Relaxed structures from a DFT study of the etch step (*Si)2(*SiF)SiF + NH3(g) → (*Si)2(*SiF)Si(NH2) + HF(g) (NH3 replacing F) on Si(100)-(2×1), with one F on each dimer atom

They can include metastable forms, forms that only their symmetry keeps from distorting, and reference structures, such as a clean host or a free molecule. Many lattices were held, and may come from another functional. Learned potentials proposed many of the starting structures, and made any amorphous part.

A slab (8 F, 19 H, 1 N and 56 Si atoms), relaxed in r2SCAN+rVV10 with the first 32 atoms held:
84
Lattice="10.8715 0 0 0 10.8715 0 0 0 25" pbc="T T F"
H 0.806 0.806 6.004
H 6.24 0.804 6
H 1.912 1.912 6.004
H 7.35 1.914 6
H 3.523 3.523 6.004
H 8.957 3.522 6
H 4.63 4.63 6.004
H 10.068 4.632 6
H 0.804 6.24 6
H 6.241 6.241 6.004
H 1.914 7.35 6
H 7.348 7.348 6.004
H 3.522 8.957 6
H 8.959 8.959 6.004
H 4.632 10.068 6
H 10.066 10.066 6.004
Si 0 0 6.927
Si 5.436 0 6.927
Si 2.718 2.718 6.927
Si 8.154 2.718 6.927
Si 0 5.436 6.927
Si 5.436 5.436 6.927
Si 2.718 8.154 6.927
Si 8.154 8.154 6.927
Si 4.077 1.359 8.286
Si 9.513 1.359 8.286
Si 1.359 4.077 8.286
Si 6.795 4.077 8.286
Si 4.077 6.795 8.286
Si 9.513 6.795 8.286
Si 1.359 9.513 8.286
Si 6.795 9.513 8.286
Si 8.136 0.018 9.645
Si 5.459 2.695 9.639
Si 10.848 2.738 9.643
Si 8.172 5.417 9.638
Si 2.697 5.457 9.642
Si 0.02 8.133 9.646
Si 5.415 8.178 9.642
Si 2.736 10.854 9.638
Si 1.357 1.357 10.926
Si 4.079 4.074 10.919
Si 6.797 6.798 10.924
Si 9.514 9.512 10.939
Si 6.798 1.358 11.069
Si 9.502 4.076 11.065
Si 1.36 6.795 11.072
Si 4.076 9.523 11.065
Si 2.728 2.707 12.241
Si 5.447 5.426 12.238
Si 8.155 8.147 12.266
Si 0.008 10.87 12.267
Si 5.435 0.009 12.464
Si 8.146 2.719 12.467
Si 10.867 5.423 12.452
Si 2.731 8.159 12.454
Si 9.562 1.301 13.734
Si 4.034 1.441 13.735
Si 1.419 4.001 13.69
Si 6.713 4.121 13.733
Si 4.151 6.731 13.689
Si 9.468 6.84 13.733
Si 6.85 9.463 13.731
Si 1.315 9.557 13.736
Si 2.223 0.51 14.908
Si 0.513 2.212 14.9
Si 4.798 3.357 14.886
Si 7.643 5.932 14.906
Si 5.939 7.64 14.898
Si 10.378 8.646 14.935
Si 8.666 10.357 14.926
Si 2.985 5.166 15.003
F 1.845 6.313 15.512
F 2.6 0.17 16.44
F 0.212 2.638 16.434
F 5.146 3.009 16.45
F 7.986 5.555 16.438
F 5.515 7.944 16.431
F 8.28 10.743 16.442
F 10.724 8.297 16.466
N 3.203 4.931 16.979
H 3.018 3.973 17.273
H 4.155 5.135 17.282
H 2.559 5.56 17.456

A slab (8 F, 19 H, 1 N and 56 Si atoms), relaxed in r2SCAN+rVV10 with the first 32 atoms held:
84
Lattice="10.8715 0 0 0 10.8715 0 0 0 25" pbc="T T F"
H 0.806 0.806 6.004
H 6.24 0.804 6
H 1.912 1.912 6.004
H 7.35 1.914 6
H 3.523 3.523 6.004
H 8.957 3.522 6
H 4.63 4.63 6.004
H 10.068 4.632 6
H 0.804 6.24 6
H 6.241 6.241 6.004
H 1.914 7.35 6
H 7.348 7.348 6.004
H 3.522 8.957 6
H 8.959 8.959 6.004
H 4.632 10.068 6
H 10.066 10.066 6.004
Si 0 0 6.927
Si 5.436 0 6.927
Si 2.718 2.718 6.927
Si 8.154 2.718 6.927
Si 0 5.436 6.927
Si 5.436 5.436 6.927
Si 2.718 8.154 6.927
Si 8.154 8.154 6.927
Si 4.077 1.359 8.286
Si 9.513 1.359 8.286
Si 1.359 4.077 8.286
Si 6.795 4.077 8.286
Si 4.077 6.795 8.286
Si 9.513 6.795 8.286
Si 1.359 9.513 8.286
Si 6.795 9.513 8.286
Si 8.136 0.017 9.647
Si 5.463 2.69 9.64
Si 10.853 2.734 9.64
Si 8.175 5.414 9.638
Si 2.691 5.462 9.641
Si 0.011 8.143 9.647
Si 5.42 8.173 9.64
Si 2.74 10.851 9.638
Si 1.348 1.342 10.926
Si 4.078 4.074 10.908
Si 6.812 6.805 10.926
Si 9.507 9.516 10.953
Si 6.799 1.355 11.076
Si 9.506 4.067 11.06
Si 1.35 6.803 11.067
Si 4.086 9.519 11.06
Si 2.722 2.707 12.227
Si 5.446 5.43 12.223
Si 10.863 0.01 12.284
Si 8.141 8.163 12.286
Si 10.833 5.453 12.442
Si 2.699 8.193 12.442
Si 8.166 2.702 12.472
Si 5.449 10.859 12.472
Si 4.018 1.41 13.713
Si 1.379 4.011 13.657
Si 6.742 4.135 13.709
Si 4.141 6.773 13.654
Si 9.451 6.869 13.744
Si 1.284 9.573 13.746
Si 9.541 1.271 13.778
Si 6.878 9.483 13.78
Si 3.223 4.931 14.753
Si 2.216 0.505 14.915
Si 0.51 2.215 14.904
Si 4.922 3.232 14.886
Si 7.646 5.936 14.912
Si 5.935 7.64 14.903
Si 8.794 10.229 14.976
Si 10.631 8.391 15.112
F 0.975 7.177 15.454
F 2.611 0.153 16.438
F 0.248 2.705 16.427
F 7.997 5.539 16.435
H 1.977 6.181 16.388
F 5.444 7.898 16.427
F 5.203 2.955 16.452
N 2.708 5.45 16.51
F 8.339 10.687 16.457
F 10.432 8.589 16.71
H 2.309 4.681 17.049
H 3.479 5.852 17.045

A slab (8 F, 19 H, 1 N and 56 Si atoms), relaxed in r2SCAN+rVV10 with the first 32 atoms held:
84
Lattice="10.8715 0 0 0 10.8715 0 0 0 25" pbc="T T F"
H 0.806 0.806 6.004
H 6.24 0.804 6
H 1.912 1.912 6.004
H 7.35 1.914 6
H 3.523 3.523 6.004
H 8.957 3.522 6
H 4.63 4.63 6.004
H 10.068 4.632 6
H 0.804 6.24 6
H 6.241 6.241 6.004
H 1.914 7.35 6
H 7.348 7.348 6.004
H 3.522 8.957 6
H 8.959 8.959 6.004
H 4.632 10.068 6
H 10.066 10.066 6.004
Si 0 0 6.927
Si 5.436 0 6.927
Si 2.718 2.718 6.927
Si 8.154 2.718 6.927
Si 0 5.436 6.927
Si 5.436 5.436 6.927
Si 2.718 8.154 6.927
Si 8.154 8.154 6.927
Si 4.077 1.359 8.286
Si 9.513 1.359 8.286
Si 1.359 4.077 8.286
Si 6.795 4.077 8.286
Si 4.077 6.795 8.286
Si 9.513 6.795 8.286
Si 1.359 9.513 8.286
Si 6.795 9.513 8.286
Si 8.137 0.016 9.644
Si 5.459 2.695 9.637
Si 10.853 2.74 9.642
Si 8.178 5.417 9.638
Si 2.695 5.459 9.643
Si 0.016 8.137 9.646
Si 5.413 8.173 9.642
Si 2.737 10.847 9.638
Si 1.356 1.35 10.921
Si 4.079 4.073 10.916
Si 6.803 6.798 10.92
Si 9.51 9.513 10.944
Si 6.797 1.357 11.064
Si 9.525 4.092 11.069
Si 1.355 6.799 11.072
Si 4.062 9.501 11.069
Si 2.722 2.706 12.234
Si 5.446 5.431 12.232
Si 0.005 0.004 12.268
Si 8.149 8.148 12.269
Si 8.164 2.726 12.442
Si 5.428 10.861 12.442
Si 0 5.456 12.478
Si 2.698 8.154 12.479
Si 9.564 1.321 13.723
Si 4.02 1.401 13.706
Si 1.435 4.018 13.696
Si 6.752 4.134 13.705
Si 4.136 6.719 13.696
Si 6.833 9.462 13.722
Si 9.463 6.876 13.759
Si 1.276 9.562 13.759
Si 2.215 0.502 14.919
Si 0.519 2.226 14.907
Si 4.96 3.193 14.897
Si 3.263 4.891 14.885
Si 7.65 5.939 14.919
Si 5.928 7.636 14.906
Si 8.633 10.392 14.912
Si 10.338 8.686 14.991
F 1.226 6.916 15.332
H 1.806 6.342 16.012
F 2.615 0.152 16.437
F 0.196 2.665 16.428
F 5.333 2.821 16.419
F 7.998 5.539 16.438
F 5.488 7.96 16.426
F 8.207 10.816 16.404
N 2.725 5.429 16.513
F 10.51 8.516 16.577
H 2.272 4.716 17.08
H 3.437 5.885 17.079

A slab (8 F, 19 H, 1 N and 56 Si atoms), relaxed in r2SCAN+rVV10 with the first 32 atoms held:
84
Lattice="10.8715 0 0 0 10.8715 0 0 0 25" pbc="T T F"
H 0.806 0.806 6.004
H 6.24 0.804 6
H 1.912 1.912 6.004
H 7.35 1.914 6
H 3.523 3.523 6.004
H 8.957 3.522 6
H 4.63 4.63 6.004
H 10.068 4.632 6
H 0.804 6.24 6
H 6.241 6.241 6.004
H 1.914 7.35 6
H 7.348 7.348 6.004
H 3.522 8.957 6
H 8.959 8.959 6.004
H 4.632 10.068 6
H 10.066 10.066 6.004
Si 0 0 6.927
Si 5.436 0 6.927
Si 2.718 2.718 6.927
Si 8.154 2.718 6.927
Si 0 5.436 6.927
Si 5.436 5.436 6.927
Si 2.718 8.154 6.927
Si 8.154 8.154 6.927
Si 4.077 1.359 8.286
Si 9.513 1.359 8.286
Si 1.359 4.077 8.286
Si 6.795 4.077 8.286
Si 4.077 6.795 8.286
Si 9.513 6.795 8.286
Si 1.359 9.513 8.286
Si 6.795 9.513 8.286
Si 8.129 0.021 9.641
Si 5.452 2.699 9.642
Si 10.855 2.738 9.642
Si 8.177 5.416 9.641
Si 2.698 5.452 9.642
Si 0.02 8.13 9.641
Si 5.415 8.178 9.641
Si 2.737 10.855 9.642
Si 1.363 1.364 10.934
Si 4.072 4.072 10.935
Si 6.797 6.798 10.92
Si 9.51 9.511 10.92
Si 6.789 1.359 11.068
Si 9.518 4.077 11.067
Si 1.359 6.789 11.068
Si 4.076 9.518 11.068
Si 5.438 5.44 12.24
Si 10.867 10.869 12.241
Si 2.719 2.716 12.28
Si 8.154 8.154 12.25
Si 8.154 2.718 12.449
Si 2.717 8.155 12.449
Si 5.426 0.009 12.47
Si 0.008 5.428 12.469
Si 9.57 1.302 13.709
Si 6.738 4.136 13.706
Si 4.136 6.741 13.707
Si 9.458 6.85 13.721
Si 6.85 9.458 13.719
Si 1.3 9.572 13.707
Si 4.017 1.417 13.765
Si 1.417 4.017 13.76
Si 2.199 0.49 14.945
Si 0.491 2.201 14.941
Si 4.946 3.237 14.938
Si 3.236 4.946 14.933
Si 7.649 5.937 14.913
Si 5.939 7.649 14.914
Si 10.371 8.66 14.913
Si 8.659 10.37 14.913
F 10.847 2.568 16.423
F 5.46 2.885 16.424
F 2.875 5.446 16.423
F 8.032 5.544 16.423
F 5.548 8.033 16.424
F 10.762 8.278 16.424
F 2.554 10.827 16.422
F 8.274 10.762 16.423
N 2.763 2.625 17.221
H 3.501 2.016 17.559
H 1.896 2.301 17.637
H 2.939 3.549 17.603

A slab (8 F, 19 H, 1 N and 56 Si atoms), relaxed in r2SCAN+rVV10 with the first 32 atoms held:
84
Lattice="10.8715 0 0 0 10.8715 0 0 0 25" pbc="T T F"
H 0.806 0.806 6.004
H 6.24 0.804 6
H 1.912 1.912 6.004
H 7.35 1.914 6
H 3.523 3.523 6.004
H 8.957 3.522 6
H 4.63 4.63 6.004
H 10.068 4.632 6
H 0.804 6.24 6
H 6.241 6.241 6.004
H 1.914 7.35 6
H 7.348 7.348 6.004
H 3.522 8.957 6
H 8.959 8.959 6.004
H 4.632 10.068 6
H 10.066 10.066 6.004
Si 0 0 6.927
Si 5.436 0 6.927
Si 2.718 2.718 6.927
Si 8.154 2.718 6.927
Si 0 5.436 6.927
Si 5.436 5.436 6.927
Si 2.718 8.154 6.927
Si 8.154 8.154 6.927
Si 4.077 1.359 8.286
Si 9.513 1.359 8.286
Si 1.359 4.077 8.286
Si 6.795 4.077 8.286
Si 4.077 6.795 8.286
Si 9.513 6.795 8.286
Si 1.359 9.513 8.286
Si 6.795 9.513 8.286
Si 8.13 0.022 9.639
Si 5.454 2.693 9.639
Si 10.857 2.736 9.639
Si 8.173 5.417 9.645
Si 2.699 5.453 9.641
Si 0.018 8.133 9.639
Si 5.416 8.177 9.641
Si 2.739 10.855 9.649
Si 1.367 1.373 10.938
Si 4.074 4.066 10.925
Si 6.784 6.792 10.93
Si 9.506 9.512 10.922
Si 6.792 1.357 11.069
Si 9.518 4.07 11.062
Si 1.364 6.802 11.06
Si 4.085 9.515 11.072
Si -0.001 0 12.237
Si 5.43 5.418 12.247
Si 2.716 2.738 12.283
Si 8.137 8.163 12.253
Si 0.009 5.434 12.445
Si 5.432 0.011 12.476
Si 8.164 2.706 12.451
Si 2.748 8.13 12.453
Si 9.567 1.281 13.721
Si 6.766 4.136 13.705
Si 4.077 6.627 13.727
Si 9.462 6.853 13.693
Si 1.338 9.586 13.682
Si 4.039 1.454 13.752
Si 1.411 4.049 13.753
Si 6.838 9.453 13.751
Si 2.215 0.525 14.922
Si 0.483 2.222 14.921
Si 4.98 3.269 14.945
Si 7.654 5.953 14.898
Si 5.887 7.607 14.857
Si 10.415 8.646 14.866
Si 8.676 10.341 14.936
Si 3.127 4.85 15.187
H 1.942 6.923 16.162
F 0.062 8.153 16.331
F 2.574 0.071 16.426
F 0.037 2.588 16.421
F 5.455 2.816 16.415
F 8.03 5.594 16.422
F 5.404 7.906 16.389
F 2.701 3.874 16.493
N 2.69 6.307 16.488
F 8.325 10.71 16.46
H 3.5 6.905 16.675
H 2.381 5.898 17.369

A slab (8 F, 19 H, 1 N and 56 Si atoms), relaxed in r2SCAN+rVV10 with the first 32 atoms held:
84
Lattice="10.8715 0 0 0 10.8715 0 0 0 25" pbc="T T F"
H 0.806 0.806 6.004
H 6.24 0.804 6
H 1.912 1.912 6.004
H 7.35 1.914 6
H 3.523 3.523 6.004
H 8.957 3.522 6
H 4.63 4.63 6.004
H 10.068 4.632 6
H 0.804 6.24 6
H 6.241 6.241 6.004
H 1.914 7.35 6
H 7.348 7.348 6.004
H 3.522 8.957 6
H 8.959 8.959 6.004
H 4.632 10.068 6
H 10.066 10.066 6.004
Si 0 0 6.927
Si 5.436 0 6.927
Si 2.718 2.718 6.927
Si 8.154 2.718 6.927
Si 0 5.436 6.927
Si 5.436 5.436 6.927
Si 2.718 8.154 6.927
Si 8.154 8.154 6.927
Si 4.077 1.359 8.286
Si 9.513 1.359 8.286
Si 1.359 4.077 8.286
Si 6.795 4.077 8.286
Si 4.077 6.795 8.286
Si 9.513 6.795 8.286
Si 1.359 9.513 8.286
Si 6.795 9.513 8.286
Si 8.133 0.024 9.641
Si 5.455 2.701 9.643
Si 10.848 2.739 9.641
Si 8.17 5.416 9.642
Si 2.701 5.455 9.643
Si 0.023 8.133 9.641
Si 5.416 8.17 9.642
Si 2.738 10.849 9.641
Si 1.357 1.357 10.921
Si 4.081 4.08 10.936
Si 6.792 6.791 10.934
Si 9.514 9.514 10.921
Si 6.795 1.365 11.069
Si 9.507 4.077 11.068
Si 1.364 6.795 11.068
Si 4.076 9.507 11.068
Si 0 0 12.25
Si 2.714 2.714 12.244
Si 8.156 8.158 12.244
Si 5.438 5.435 12.278
Si 5.436 0 12.451
Si 8.145 2.726 12.471
Si 10.869 5.438 12.45
Si 2.725 8.147 12.469
Si 9.567 1.302 13.72
Si 4.017 1.413 13.71
Si 1.41 4.018 13.709
Si 9.453 6.853 13.71
Si 6.851 9.455 13.711
Si 1.302 9.567 13.721
Si 6.736 4.137 13.763
Si 4.137 6.736 13.757
Si 2.215 0.503 14.916
Si 0.503 2.214 14.916
Si 4.916 3.209 14.936
Si 3.207 4.918 14.93
Si 7.662 5.953 14.948
Si 5.951 7.662 14.943
Si 10.366 8.655 14.915
Si 8.655 10.366 14.915
F 2.605 0.119 16.426
F 0.118 2.604 16.426
F 5.271 2.707 16.426
F 2.712 5.281 16.422
F 8.201 5.593 16.422
F 5.582 8.187 16.42
F 10.749 8.264 16.426
F 8.264 10.75 16.425
N 5.537 5.421 17.218
H 6.104 4.649 17.553
H 4.602 5.288 17.589
H 5.901 6.265 17.648

A slab (7 F, 18 H, 1 N and 56 Si atoms), relaxed in r2SCAN+rVV10 with the first 32 atoms held:
82
Lattice="10.8715 0 0 0 10.8715 0 0 0 25" pbc="T T F"
H 0.806 0.806 6.004
H 6.24 0.804 6
H 1.912 1.912 6.004
H 7.35 1.914 6
H 3.523 3.523 6.004
H 8.957 3.522 6
H 4.63 4.63 6.004
H 10.068 4.632 6
H 0.804 6.24 6
H 6.241 6.241 6.004
H 1.914 7.35 6
H 7.348 7.348 6.004
H 3.522 8.957 6
H 8.959 8.959 6.004
H 4.632 10.068 6
H 10.066 10.066 6.004
Si 0 0 6.927
Si 5.436 0 6.927
Si 2.718 2.718 6.927
Si 8.154 2.718 6.927
Si 0 5.436 6.927
Si 5.436 5.436 6.927
Si 2.718 8.154 6.927
Si 8.154 8.154 6.927
Si 4.077 1.359 8.286
Si 9.513 1.359 8.286
Si 1.359 4.077 8.286
Si 6.795 4.077 8.286
Si 4.077 6.795 8.286
Si 9.513 6.795 8.286
Si 1.359 9.513 8.286
Si 6.795 9.513 8.286
Si 8.134 0.02 9.642
Si 5.458 2.696 9.64
Si 10.851 2.737 9.642
Si 8.174 5.416 9.642
Si 2.698 5.455 9.641
Si 0.018 8.135 9.642
Si 5.416 8.174 9.642
Si 2.737 10.851 9.641
Si 1.359 1.358 10.927
Si 4.078 4.073 10.923
Si 6.796 6.795 10.928
Si 9.511 9.514 10.932
Si 6.797 1.359 11.069
Si 9.511 4.076 11.068
Si 1.358 6.796 11.065
Si 4.077 9.514 11.067
Si 2.722 2.714 12.248
Si 5.439 5.43 12.247
Si 0 0.003 12.259
Si 8.153 8.153 12.258
Si 5.436 0.002 12.46
Si 8.152 2.719 12.465
Si 0.001 5.434 12.456
Si 2.72 8.154 12.455
Si 9.57 1.307 13.734
Si 4.027 1.423 13.726
Si 1.431 4.026 13.709
Si 6.728 4.127 13.729
Si 4.129 6.726 13.707
Si 9.459 6.848 13.725
Si 6.849 9.459 13.73
Si 1.305 9.566 13.724
Si 2.22 0.504 14.917
Si 0.518 2.225 14.913
Si 4.895 3.255 14.927
Si 7.647 5.936 14.917
Si 5.929 7.641 14.908
Si 10.372 8.654 14.927
Si 8.661 10.366 14.929
Si 3.176 4.983 14.967
F 2.601 0.121 16.431
F 0.176 2.639 16.433
F 5.285 2.863 16.439
F 8.03 5.558 16.432
F 5.507 7.988 16.426
F 10.756 8.276 16.441
F 8.275 10.749 16.44
N 2.641 5.526 16.5
H 3.175 6.197 17.035
H 2.092 4.928 17.101

A slab (7 F, 18 H, 1 N and 56 Si atoms), relaxed in r2SCAN+rVV10 with the first 32 atoms held:
82
Lattice="10.8715 0 0 0 10.8715 0 0 0 25" pbc="T T F"
H 0.806 0.806 6.004
H 6.24 0.804 6
H 1.912 1.912 6.004
H 7.35 1.914 6
H 3.523 3.523 6.004
H 8.958 3.522 6
H 4.63 4.63 6.004
H 10.068 4.632 6
H 0.804 6.24 6
H 6.241 6.241 6.004
H 7.348 7.348 6.004
H 1.914 7.35 6
H 3.522 8.958 6
H 8.959 8.959 6.004
H 4.632 10.068 6
H 10.066 10.066 6.004
Si 0 0 6.927
Si 5.436 0 6.927
Si 2.718 2.718 6.927
Si 8.154 2.718 6.927
Si 0 5.436 6.927
Si 5.436 5.436 6.927
Si 2.718 8.154 6.927
Si 8.154 8.154 6.927
Si 4.077 1.359 8.286
Si 9.513 1.359 8.286
Si 1.359 4.077 8.286
Si 6.795 4.077 8.286
Si 4.077 6.795 8.286
Si 9.513 6.795 8.286
Si 1.359 9.513 8.286
Si 6.795 9.513 8.286
Si 8.134 0.02 9.642
Si 5.458 2.696 9.64
Si 10.851 2.738 9.642
Si 8.174 5.417 9.641
Si 2.698 5.455 9.641
Si 0.018 8.136 9.642
Si 5.416 8.174 9.642
Si 2.738 10.852 9.641
Si 1.36 1.359 10.927
Si 4.079 4.074 10.922
Si 6.796 6.795 10.927
Si 9.511 9.514 10.932
Si 6.797 1.359 11.069
Si 9.51 4.076 11.068
Si 1.358 6.796 11.065
Si 4.077 9.515 11.067
Si 2.722 2.714 12.247
Si 5.439 5.431 12.246
Si 0 0.003 12.257
Si 8.151 8.154 12.259
Si 5.435 0.003 12.461
Si 8.152 2.719 12.465
Si 0.001 5.435 12.455
Si 2.72 8.153 12.454
Si 9.569 1.306 13.732
Si 4.027 1.425 13.726
Si 1.429 4.025 13.707
Si 6.727 4.128 13.728
Si 4.128 6.723 13.706
Si 9.459 6.849 13.724
Si 6.847 9.458 13.732
Si 1.305 9.566 13.723
Si 2.219 0.505 14.915
Si 0.517 2.224 14.911
Si 4.895 3.257 14.929
Si 7.647 5.936 14.915
Si 5.927 7.638 14.909
Si 10.372 8.655 14.926
Si 8.66 10.366 14.929
Si 3.171 4.982 14.966
F 2.602 0.12 16.428
F 0.174 2.643 16.429
F 5.289 2.862 16.439
F 8.031 5.556 16.43
F 5.507 7.981 16.427
F 10.756 8.273 16.438
F 8.275 10.753 16.439
N 2.62 5.531 16.491
H 2.002 4.968 17.058
H 3.185 6.146 17.061
